Relaxed crystal structures

LuPt2Si (Pnma), relaxed in r2SCAN:
{"group": "Pnma", "cell": {"a": 7.17, "b": 6.93, "c": 5.42}, "sites": [["Lu", "4c", 0.0257, 0.25, 0.6352], ["Pt", "8d", 0.1833, 0.0503, 0.0912], ["Si", "4c", 0.3809, 0.25, 0.366]]}

ScPt2Sn (P63/mmc), relaxed in r2SCAN:
{"group": "P6_3/mmc", "cell": {"a": 4.446, "c": 8.711}, "sites": [["Sc", "2c", "1/3", "2/3", 0.25], ["Sn", "2a", 0, 0, 0], ["Pt", "4f", "1/3", "2/3", 0.5906]]}

ScPt2Ge (P63/mmc), relaxed in r2SCAN:
{"group": "P6_3/mmc", "cell": {"a": 4.252, "c": 8.699}, "sites": [["Sc", "2c", "1/3", "2/3", 0.25], ["Ge", "2a", 0, 0, 0], ["Pt", "4f", "1/3", "2/3", 0.5878]]}

YPt2Si (Cmcm), relaxed in r2SCAN:
{"group": "Cmcm", "cell": {"a": 3.876, "b": 10.135, "c": 7.054}, "sites": [["Y", "4c", 0, 0.053, 0.25], ["Pt", "8f", 0, 0.3548, 0.0503], ["Si", "4c", 0, 0.7702, 0.25]]}
